Relaxed structures from a DFT study of interstitial O near the interface of SiO2 on Si3N4

They can include metastable forms and reference structures, such as a clean host or a free molecule. Learned potentials proposed many of the starting structures, and made any amorphous part.

A periodic cell (H11N81O76Si97, charge -2), relaxed in r2SCAN:
265
Lattice="11.3 0 0 0 11.3 0 0.0291 0.0511 25.4063" pbc="T T T"
O 6.348 10.147 0.119
Si 6.919 8.627 0.232
O 9.057 5.923 0.344
N 1.882 6.499 0.346
Si 3.267 9.75 0.314
O 10.573 10.585 0.311
N 10.778 7.872 0.397
Si 9.709 2.255 0.672
O 5.035 5.928 0.777
N 4.244 8.379 0.788
O 11.167 2.944 0.917
N 1.739 9.281 0.9
Si 1.231 2.006 1.053
Si 6.176 4.813 1.086
N 3.835 11.154 1.099
N 8.384 3.115 1.253
Si 3.543 3.838 1.329
Si 5.57 10.919 1.281
Si 10.072 6.637 1.394
N 6.33 1.048 1.596
O 2.635 2.534 1.65
N 5.151 3.519 1.719
N 9.327 0.87 1.785
N 6.681 7.957 1.801
N 11.286 5.529 1.95
Si 10.69 11.13 1.883
Si 7.843 1.614 2.044
Si 1.606 6.15 1.971
N 0.765 0.861 2.194
N 2.781 4.964 2.346
N 7.181 5.3 2.402
Si 5.09 8.414 2.361
Si 1.39 9.202 2.617
Si 5.59 2.158 2.734
Si 8.12 3.915 2.781
N 11.056 9.773 2.848
N 5.28 10.049 2.785
N 9.218 7.171 2.851
Si 3.836 11.019 2.918
Si 7.459 6.939 2.956
H 10.341 9.066 2.979
N 1.564 7.544 3.091
N 7.156 2.566 3.359
Si 11.072 4.629 3.402
H 3.683 6.866 3.428
N 4.385 1.259 3.643
N 2.484 10.165 3.571
N 0.949 3.407 3.705
N 9.591 3.894 3.671
N 4.448 7.481 3.652
Si 0.782 1.673 3.828
Si 2.456 4.208 3.863
H 9.818 1.937 4.168
N 10.525 1.246 4.38
Si 9.732 6.777 4.496
N 11.221 6.011 4.575
N 6.857 7.434 4.557
Si 1.41 6.892 4.746
N 2.442 5.61 4.77
N 2.026 1.123 4.903
N 3.52 3.486 4.987
N 8.486 5.641 4.97
H 7.65 2.569 5.06
Si 5.269 7.229 5.146
Si 3.601 1.818 5.158
Si 1.982 10.706 5.181
Si 9.177 4.188 5.402
Si 10.315 0.224 5.683
N 0.407 10.369 5.67
N 8.193 2.97 5.82
Si 7.839 6.878 5.888
N 9.361 7.728 5.868
Si 3.377 4.935 5.983
N 4.877 5.714 5.986
N 9.035 10.506 6.083
N 1.905 7.629 6.255
N 3.097 10.152 6.4
H 11.001 5.122 6.457
N 5.071 8.279 6.534
N 10.272 4.457 6.661
N 7.062 0.927 6.799
N 4.119 1.49 6.758
Si 3.38 8.498 6.851
Si 9.295 9.046 6.892
N 10.649 0.818 7.226
H 5.473 10.557 7.215
Si 7.46 2.46 7.267
N 7.034 6.561 7.349
Si 4.169 11.169 7.345
N 6.049 3.587 7.388
Si 5.832 5.268 7.371
Si 0.277 10.608 7.376
Si 7.9 10.985 7.389
N 2.397 5.035 7.451
N 7.677 9.177 7.615
Si 1.899 6.684 7.784
Si 6.347 8.15 7.817
N 10.716 9.244 7.975
Si 4.863 2.483 8.088
N 1.451 0.181 8.24
Si 10.251 3.807 8.215
N 0.599 3.097 8.304
Si 0.33 1.451 8.436
N 8.864 2.805 8.402
N 3.201 7.632 8.367
Si 2.068 3.871 8.714
N 4.972 5.497 8.84
N 0.617 6.871 8.953
N 8.538 11.302 9.008
N 5.889 1.694 9.092
N 3.412 2.882 9.117
N 3.891 11.004 9.072
Si 0.176 8.516 9.299
Si 9.122 1.546 9.503
Si 4.342 6.941 9.458
N 5.631 8.1 9.459
N 10.203 4.838 9.594
H 5.307 4.86 9.552
Si 2.288 11.008 9.615
Si 5.2 0.479 9.915
N 10.774 1.24 9.946
N 1.536 9.494 9.945
N 1.711 4.734 10.205
H 9.406 4.673 10.19
Si 0.249 5.66 10.21
N 6.295 10.592 10.398
Si 7.853 11.206 10.554
N 1.949 1.067 10.794
Si 3.308 2.178 10.763
N 10.745 8.545 10.86
Si 5.792 9.067 10.864
N 8.224 1.602 10.955
N 3.822 6.463 11.059
H 8.661 6.849 11.13
O 4.465 1.133 11.229
Si 0.309 0.856 11.377
Si 2.878 5.007 11.418
Si 0.958 9.162 11.505
Si 9.86 7.402 11.767
N 3.529 3.48 11.892
N 11.11 6.159 11.858
N 4.376 9.133 11.932
O 6.941 8.67 11.986
N 8.559 10.761 12.146
Si 3.651 7.621 12.327
N 0.626 10.615 12.308
Si 8.877 1.168 12.442
N 1.911 8.008 12.447
N 10.564 1.633 12.615
O 2.185 5.453 12.839
O 5.539 4.712 13.002
Si 1.049 6.591 12.969
Si 7.328 9.943 12.968
N 5.969 11.049 13.114
N 9.55 8.103 13.308
Si 4.477 10.232 13.311
Si 4.436 3.539 13.367
H 10.082 8.962 13.42
O 3.056 11.004 13.514
O 7.912 1.62 13.696
O 5.286 2.255 13.808
N 4.566 7.041 13.784
Si 1.474 10.707 13.777
Si 5.925 5.965 13.946
O 7.383 6.733 13.937
Si 6.391 1.129 14.021
Si 11.278 1.918 14.116
O 1.104 3.08 14.166
Si 8.348 7.943 14.508
O 0.771 0.589 14.603
O 0.704 6.834 14.555
N 7.508 9.44 14.633
O 3.501 3.805 14.722
O 1.244 9.426 14.728
N 4.751 9.553 14.923
O 10.195 2.272 15.252
Si 4.405 7.93 15.252
Si 2.129 3.29 15.419
O 6.113 5.183 15.374
O 6.335 0.511 15.543
Si 1.38 8.008 15.463
Si 6.22 10.169 15.621
O 2.918 7.666 15.807
O 9.049 7.763 15.966
O 2.334 1.86 16.226
O 5.482 7.414 16.386
O 1.384 4.329 16.474
Si 10.187 1.988 16.83
Si 6.219 6.006 16.75
O 10.353 5.737 16.862
O 0.732 8.18 16.935
O 8.701 1.5 17.164
Si 9.204 6.803 17.248
O 0.026 0.941 17.274
Si 1.634 0.87 17.349
O 6.135 9.922 17.252
Si 0.096 4.646 17.439
O 7.705 6.169 17.393
O 1.923 10.547 17.454
O 10.502 3.325 17.663
O 5.381 5.137 17.787
Si 1.186 9.229 18.097
O 4.65 2.763 18.344
Si 7.925 1.77 18.541
O 7.235 3.24 18.552
Si 5.806 10.74 18.612
O 6.785 0.692 18.736
O 2.226 1.534 18.714
Si 5.756 3.89 18.722
O 9.619 7.521 18.661
O 4.342 0.124 18.752
O 11.08 9.711 18.752
O 0.535 5.143 18.903
Si 3.794 1.612 19.104
O 2.09 8.403 19.198
Si 9.957 8.851 19.542
O 9.006 1.504 19.707
O 8.551 9.61 19.762
O 6.017 9.83 19.95
O 5.723 4.574 20.184
O 3.853 6.567 20.206
Si 0.736 4.986 20.496
Si 2.521 7.478 20.481
O 3.906 2.101 20.642
O 1.844 3.818 20.679
O 1.334 6.444 20.938
Si 7.365 9.845 20.857
O 10.589 8.732 21.047
Si 4.848 5.603 21.078
Si 8.97 0.985 21.238
O 10.665 4.547 21.297
Si 3.129 3.244 21.48
O 7.666 11.323 21.512
O 10.251 0.057 21.568
O 2.912 8.465 21.717
O 8.988 2.397 22.037
O 3.98 4.544 21.955
O 5.829 6.512 21.96
O 7.298 8.693 21.992
Si 10.855 9.956 22.116
O 1.139 10.258 22.327
Si 10.069 3.54 22.468
O 2.67 2.457 22.785
Si 6.846 7.384 22.866
O 11.322 2.678 22.988
Si 2.22 9.227 22.962
O 8.132 6.469 23.253
O 10.158 9.479 23.482
Si 1.439 2.937 23.687
O 9.365 4.319 23.698
O 1.486 4.62 23.752
O 1.319 8.169 23.797
O 3.725 6.541 23.979
O 3.245 9.865 24.055
Si 8.371 5.365 24.439
N 6.154 7.784 24.374
Si 2.587 5.509 24.581
H 9.627 1.824 24.703
O 1.563 1.861 24.89
O 6.954 4.777 25.005
Si 4.744 7.171 25.122
Si 10.013 9.275 25.079
O 3.399 4.239 25.179
O 8.49 8.888 25.323
Si 1.139 8.012 25.397

A periodic cell (H11N81O76Si97, charge -1, net moment 1 μB), relaxed in r2SCAN:
265
Lattice="11.3 0 0 0 11.3 0 0.0291 0.0511 25.4063" pbc="T T T"
O 6.32 10.118 0.109
Si 6.895 8.6 0.216
N 1.84 6.471 0.324
Si 3.24 9.706 0.3
O 10.549 10.563 0.3
O 9.018 5.903 0.357
N 10.743 7.851 0.397
Si 9.67 2.225 0.664
O 5.019 5.9 0.768
N 4.216 8.337 0.777
O 11.124 2.925 0.899
N 1.709 9.242 0.891
Si 1.194 1.994 1.032
Si 6.153 4.782 1.079
N 3.804 11.112 1.082
N 8.346 3.077 1.265
Si 3.51 3.826 1.326
Si 5.541 10.884 1.27
Si 10.042 6.614 1.394
N 6.307 1.012 1.591
O 2.589 2.53 1.644
N 5.123 3.49 1.705
N 9.3 0.839 1.791
N 6.661 7.929 1.79
N 11.257 5.514 1.949
Si 10.666 11.099 1.867
Si 1.58 6.134 1.953
Si 7.814 1.573 2.052
N 0.722 0.853 2.178
N 2.763 4.971 2.338
Si 5.062 8.369 2.341
N 7.147 5.267 2.418
Si 1.356 9.152 2.604
Si 5.551 2.127 2.707
Si 8.082 3.879 2.778
N 11.027 9.743 2.843
N 5.245 10.003 2.774
Si 7.433 6.915 2.939
N 9.189 7.114 2.878
Si 3.794 10.959 2.882
H 10.305 9.04 2.965
N 1.556 7.502 3.093
N 7.12 2.526 3.384
Si 11.048 4.628 3.4
H 3.71 6.77 3.405
N 4.348 1.193 3.574
N 4.433 7.434 3.64
N 2.432 10.134 3.555
N 0.924 3.416 3.697
N 9.555 3.892 3.674
Si 0.736 1.684 3.787
Si 2.446 4.222 3.853
H 9.764 1.903 4.076
N 10.487 1.272 4.382
Si 9.722 6.763 4.528
N 11.214 6.004 4.593
N 6.848 7.373 4.552
N 3.573 3.446 4.835
Si 1.439 6.843 4.755
N 1.962 1.111 4.853
N 2.464 5.555 4.851
Si 3.539 1.791 5.012
H 7.625 2.508 5.105
N 8.53 5.595 5.131
Si 5.252 7.184 5.133
Si 1.91 10.699 5.143
Si 9.211 4.097 5.407
Si 10.277 0.338 5.741
N 0.321 10.415 5.682
N 8.295 2.767 5.842
N 9.29 7.842 5.811
Si 7.822 6.884 5.898
N 4.922 5.671 5.979
Si 3.452 4.773 6.054
N 1.878 7.655 6.237
N 8.898 10.721 6.203
H 11.133 4.92 6.341
N 3.058 10.159 6.351
N 5.05 8.276 6.513
N 4.103 1.48 6.587
N 10.387 4.291 6.609
Si 3.353 8.509 6.818
Si 9.238 9.14 6.868
H 5.474 10.605 7.021
Si 4.153 11.19 7.241
N 10.679 0.881 7.282
Si 7.63 2.671 7.384
Si 5.848 5.333 7.394
N 7.037 6.637 7.378
Si 0.273 10.64 7.386
N 6.886 1.116 7.486
N 6.241 3.675 7.525
N 2.36 5.09 7.466
Si 7.884 11.001 7.621
N 7.635 9.252 7.678
Si 4.756 2.646 7.771
Si 1.879 6.72 7.768
Si 6.306 8.189 7.815
N 10.669 9.295 7.972
N 1.493 0.179 8.228
Si 10.395 3.82 8.223
N 0.705 3.102 8.349
N 3.182 7.675 8.354
N 5.848 1.384 8.489
Si 0.419 1.47 8.464
N 8.99 2.838 8.476
Si 2.151 3.932 8.718
N 4.963 5.547 8.843
N 0.616 6.928 8.958
N 3.913 10.941 8.988
N 3.504 2.903 9.07
N 8.661 11.311 9.123
Si 0.147 8.556 9.3
Si 4.315 6.989 9.452
N 5.609 8.148 9.453
Si 9.248 1.568 9.583
H 5.328 4.945 9.571
N 10.282 4.874 9.569
Si 2.33 10.984 9.596
Si 5.259 0.394 9.712
N 1.529 9.514 9.937
N 10.89 1.266 9.993
H 9.463 4.716 10.135
N 1.766 4.773 10.211
Si 0.306 5.71 10.211
N 6.373 10.607 10.322
Si 7.914 11.241 10.64
Si 3.405 2.218 10.697
N 2.094 1.046 10.797
O 4.745 1.334 10.925
N 10.75 8.586 10.879
Si 5.826 9.094 10.859
N 8.28 1.65 10.992
N 3.851 6.493 11.062
H 8.693 6.854 11.147
Si 0.423 0.87 11.419
Si 2.921 5.029 11.432
Si 0.984 9.176 11.508
Si 9.888 7.42 11.784
N 3.566 3.484 11.877
N 11.153 6.189 11.858
N 4.417 9.165 11.928
O 6.993 8.721 11.963
N 8.6 10.802 12.198
Si 3.688 7.648 12.329
N 0.707 10.637 12.319
N 1.947 8.026 12.436
Si 8.939 1.213 12.494
N 10.634 1.646 12.636
O 2.226 5.465 12.851
O 5.553 4.728 12.994
Si 1.092 6.609 12.974
Si 7.366 9.958 12.998
N 6.008 11.072 13.086
N 9.567 8.115 13.323
Si 4.525 10.245 13.324
Si 4.46 3.55 13.369
H 10.133 8.946 13.472
O 3.124 11.056 13.503
O 7.944 1.657 13.72
O 5.31 2.253 13.771
N 4.593 7.064 13.78
Si 1.549 10.727 13.796
Si 5.947 5.978 13.943
O 7.4 6.751 13.918
Si 6.422 1.144 14.022
Si 0.03 1.927 14.149
O 1.144 3.095 14.192
Si 8.365 7.944 14.523
O 0.825 0.594 14.619
O 0.743 6.861 14.553
N 7.526 9.446 14.649
O 3.537 3.804 14.727
O 1.344 9.435 14.726
N 4.78 9.564 14.925
O 10.221 2.263 15.259
Si 4.438 7.936 15.261
Si 2.168 3.299 15.449
O 6.14 5.189 15.363
O 6.352 0.516 15.534
Si 1.428 8.018 15.477
Si 6.241 10.176 15.645
O 2.96 7.658 15.831
O 9.059 7.761 15.975
O 2.361 1.866 16.249
O 5.532 7.419 16.373
O 1.423 4.344 16.493
Si 6.247 5.999 16.749
Si 10.202 1.99 16.844
O 10.385 5.742 16.854
O 0.748 8.198 16.926
O 8.712 1.511 17.167
O 0.04 0.941 17.279
Si 9.227 6.793 17.254
O 6.143 9.927 17.264
Si 1.647 0.874 17.369
Si 0.122 4.653 17.448
O 7.732 6.147 17.391
O 1.934 10.551 17.468
O 10.527 3.332 17.661
O 5.392 5.134 17.772
Si 1.187 9.236 18.107
O 4.65 2.762 18.335
Si 7.93 1.774 18.545
O 7.237 3.241 18.551
Si 5.809 10.744 18.628
O 6.791 0.693 18.735
O 2.23 1.539 18.734
Si 5.756 3.888 18.717
O 9.634 7.513 18.664
O 11.074 9.714 18.747
O 4.346 0.127 18.755
O 0.54 5.149 18.916
Si 3.801 1.616 19.111
O 2.078 8.393 19.201
Si 9.957 8.848 19.543
O 9.01 1.502 19.709
O 8.546 9.597 19.762
O 6.014 9.826 19.957
O 5.712 4.571 20.176
O 3.838 6.553 20.199
Si 0.731 4.978 20.509
Si 2.51 7.465 20.482
O 3.923 2.106 20.645
O 1.838 3.809 20.686
Si 7.364 9.835 20.862
O 1.325 6.436 20.955
O 10.59 8.729 21.044
Si 4.835 5.593 21.073
Si 8.96 0.982 21.241
O 10.655 4.539 21.302
Si 3.127 3.236 21.483
O 7.661 11.314 21.511
O 10.242 0.054 21.574
O 2.903 8.455 21.714
O 5.818 6.506 21.948
O 8.964 2.394 22.039
O 3.975 4.537 21.96
O 7.296 8.682 21.997
Si 10.844 9.952 22.114
O 1.126 10.254 22.331
Si 10.054 3.529 22.467
O 2.662 2.436 22.779
Si 6.835 7.368 22.857
O 11.3 2.65 22.977
Si 2.198 9.207 22.952
O 8.116 6.448 23.253
O 10.137 9.462 23.473
Si 1.42 2.911 23.667
O 9.361 4.303 23.71
O 1.464 4.593 23.733
O 1.285 8.151 23.78
O 3.7 6.515 23.968
O 3.226 9.831 24.049
Si 8.353 5.345 24.437
N 6.134 7.756 24.364
Si 2.559 5.484 24.564
H 9.57 1.792 24.698
O 1.535 1.839 24.876
O 6.941 4.745 25.007
Si 4.725 7.138 25.105
Si 9.985 9.253 25.066
O 3.37 4.222 25.177
O 8.464 8.87 25.315
Si 1.103 7.983 25.377

A periodic cell (H11N81O76Si97, charge -2), relaxed in r2SCAN:
265
Lattice="11.3 0 0 0 11.3 0 0.0291 0.0511 25.4063" pbc="T T T"
O 6.326 10.084 0.102
Si 6.903 8.568 0.217
N 1.841 6.446 0.327
Si 3.25 9.667 0.308
O 10.563 10.535 0.295
O 9.026 5.89 0.357
N 10.747 7.826 0.397
Si 9.682 2.197 0.664
O 5.036 5.865 0.756
N 4.227 8.297 0.772
O 11.137 2.901 0.877
N 1.721 9.208 0.905
Si 1.208 1.97 1.024
Si 6.169 4.748 1.081
N 3.818 11.071 1.078
N 8.362 3.053 1.266
Si 3.519 3.809 1.342
Si 5.554 10.851 1.27
Si 10.05 6.592 1.407
N 6.323 0.982 1.577
O 2.599 2.507 1.633
N 5.137 3.457 1.688
N 9.312 0.809 1.78
N 6.677 7.888 1.78
Si 10.682 11.072 1.867
Si 7.825 1.545 2.048
N 11.263 5.492 1.954
Si 1.589 6.11 1.965
N 0.731 0.829 2.162
N 2.775 4.96 2.347
Si 5.076 8.321 2.34
N 7.161 5.238 2.419
Si 1.375 9.111 2.629
Si 5.557 2.094 2.702
Si 8.094 3.85 2.785
N 11.044 9.714 2.841
N 5.263 9.954 2.762
N 9.201 7.097 2.884
Si 3.809 10.906 2.881
Si 7.446 6.889 2.951
H 10.316 9.024 2.99
N 1.583 7.461 3.112
N 7.13 2.493 3.377
Si 11.064 4.614 3.417
H 3.742 6.703 3.39
N 4.372 1.125 3.539
N 4.448 7.384 3.631
N 2.449 10.097 3.568
N 0.942 3.401 3.69
N 9.562 3.883 3.684
Si 0.744 1.673 3.773
Si 2.483 4.207 3.874
H 9.777 1.915 4.08
N 10.491 1.261 4.362
Si 9.746 6.76 4.542
N 6.853 7.369 4.548
N 11.233 5.988 4.598
N 3.678 3.402 4.7
N 1.969 1.095 4.813
Si 1.488 6.781 4.793
Si 3.552 1.766 4.945
N 2.489 5.477 4.935
H 7.63 2.497 5.127
N 8.545 5.603 5.137
Si 5.254 7.143 5.14
Si 1.932 10.695 5.16
Si 9.214 4.1 5.417
Si 10.283 0.347 5.737
N 0.331 10.427 5.686
N 9.301 7.857 5.808
N 8.3 2.77 5.854
Si 7.831 6.895 5.899
N 4.964 5.641 5.972
Si 3.555 4.605 6.159
N 1.886 7.665 6.238
N 8.9 10.736 6.197
H 11.166 4.886 6.35
N 3.075 10.181 6.377
N 4.088 1.47 6.514
N 5.045 8.258 6.507
N 10.392 4.292 6.614
Si 3.355 8.529 6.823
Si 9.238 9.158 6.867
H 5.491 10.569 7.006
N 10.682 0.899 7.276
Si 4.213 11.242 7.26
Si 7.62 2.691 7.4
Si 5.876 5.343 7.404
N 7.057 6.665 7.385
Si 0.279 10.659 7.387
N 6.87 1.14 7.479
N 2.323 5.131 7.517
Si 4.624 2.802 7.61
N 6.283 3.705 7.584
Si 7.864 11.023 7.604
N 7.633 9.272 7.67
Si 1.875 6.743 7.782
Si 6.303 8.206 7.802
N 10.664 9.321 7.977
N 1.484 0.201 8.242
Si 10.384 3.84 8.234
N 5.73 1.35 8.354
N 0.679 3.122 8.381
N 3.171 7.716 8.37
Si 0.41 1.489 8.467
N 8.994 2.848 8.483
Si 2.12 3.969 8.739
N 4.98 5.585 8.848
N 0.607 6.967 8.982
N 3.905 10.959 9.008
N 8.648 0.027 9.115
N 3.457 2.929 9.075
Si 0.136 8.587 9.308
Si 4.309 7.013 9.446
N 5.601 8.182 9.447
Si 9.244 1.579 9.579
H 5.284 4.937 9.561
N 10.255 4.915 9.566
Si 2.329 11.006 9.603
Si 5.244 0.459 9.689
N 10.88 1.268 10
N 1.514 9.544 9.954
H 9.429 4.756 10.123
Si 0.282 5.742 10.216
N 1.721 4.789 10.251
N 6.349 10.658 10.326
Si 7.899 11.263 10.628
Si 3.392 2.251 10.68
N 2.091 1.059 10.82
Si 5.802 9.139 10.841
O 4.749 1.392 10.92
N 10.731 8.62 10.889
N 8.269 1.67 10.986
N 3.831 6.515 11.062
H 8.676 6.888 11.151
Si 0.421 0.886 11.419
Si 2.894 5.053 11.44
Si 0.967 9.202 11.517
Si 9.873 7.452 11.785
N 3.545 3.509 11.885
N 11.128 6.219 11.871
N 4.399 9.191 11.931
O 6.966 8.753 11.955
N 8.583 10.824 12.195
Si 3.67 7.671 12.322
N 0.687 10.656 12.338
Si 8.925 1.232 12.486
N 1.931 8.054 12.452
N 10.619 1.663 12.64
O 2.214 5.497 12.869
O 5.548 4.747 12.994
Si 1.073 6.634 12.978
Si 7.346 9.982 12.988
N 5.988 11.094 13.096
N 9.553 8.15 13.325
Si 4.507 10.265 13.324
Si 4.447 3.571 13.361
H 10.095 9.001 13.45
O 3.108 11.075 13.526
O 7.932 1.676 13.719
O 5.298 2.28 13.783
N 4.586 7.085 13.78
Si 1.532 10.745 13.805
Si 5.938 6 13.935
O 7.392 6.775 13.917
Si 6.408 1.168 14.023
Si 11.315 1.943 14.148
O 1.131 3.109 14.195
Si 8.353 7.972 14.519
O 0.81 0.614 14.633
O 0.722 6.882 14.561
N 7.514 9.471 14.645
O 3.528 3.825 14.731
O 1.329 9.461 14.749
N 4.767 9.582 14.931
O 10.212 2.282 15.266
Si 4.428 7.953 15.259
Si 2.161 3.313 15.444
O 6.139 5.21 15.357
O 6.341 0.54 15.54
Si 1.417 8.034 15.478
Si 6.23 10.198 15.637
O 2.949 7.673 15.83
O 9.043 7.778 15.976
O 2.36 1.88 16.249
O 5.512 7.431 16.384
O 1.409 4.348 16.497
Si 6.237 6.014 16.744
Si 10.197 1.999 16.845
O 10.37 5.749 16.852
O 0.744 8.204 16.935
O 8.713 1.501 17.174
Si 9.215 6.806 17.248
O 0.04 0.957 17.286
O 6.149 9.94 17.259
Si 1.647 0.884 17.363
Si 0.107 4.66 17.447
O 7.72 6.162 17.395
O 1.931 10.559 17.472
O 10.509 3.342 17.667
O 5.392 5.13 17.763
Si 1.188 9.242 18.11
O 4.659 2.756 18.324
O 7.244 3.24 18.549
Si 7.934 1.77 18.551
Si 5.813 10.743 18.628
O 6.788 0.697 18.749
O 2.236 1.542 18.731
Si 5.761 3.886 18.707
O 9.631 7.52 18.659
O 4.348 0.123 18.754
O 11.076 9.721 18.753
O 0.529 5.154 18.914
Si 3.808 1.615 19.103
O 2.079 8.399 19.204
Si 9.959 8.85 19.542
O 9.013 1.494 19.715
O 8.548 9.599 19.762
O 6.018 9.822 19.955
O 5.713 4.567 20.165
O 3.839 6.55 20.192
Si 0.732 4.973 20.505
Si 2.511 7.462 20.481
O 3.933 2.108 20.635
O 1.845 3.807 20.671
O 1.327 6.431 20.95
Si 7.367 9.826 20.865
O 10.591 8.718 21.04
Si 4.838 5.59 21.065
Si 8.966 0.97 21.247
O 10.661 4.527 21.3
Si 3.13 3.233 21.475
O 7.664 11.305 21.517
O 10.246 11.339 21.576
O 2.905 8.441 21.717
O 3.979 4.532 21.95
O 5.827 6.499 21.933
O 8.973 2.384 22.042
O 7.303 8.666 21.991
Si 10.848 9.935 22.119
O 1.131 10.234 22.332
Si 10.067 3.517 22.471
O 2.668 2.424 22.764
Si 6.846 7.35 22.856
O 11.315 2.633 22.964
Si 2.2 9.187 22.963
O 8.125 6.424 23.244
O 10.14 9.44 23.471
Si 1.432 2.894 23.667
O 9.379 4.293 23.709
O 1.474 4.575 23.724
O 1.285 8.132 23.787
O 3.704 6.487 23.966
O 3.231 9.804 24.054
Si 8.365 5.329 24.441
N 6.142 7.729 24.357
Si 2.561 5.462 24.575
H 9.574 1.772 24.694
O 1.55 1.814 24.864
O 6.958 4.719 25.002
Si 4.735 7.104 25.102
Si 9.993 9.227 25.069
O 3.366 4.199 25.186
O 8.469 8.845 25.297
Si 1.108 7.959 25.389
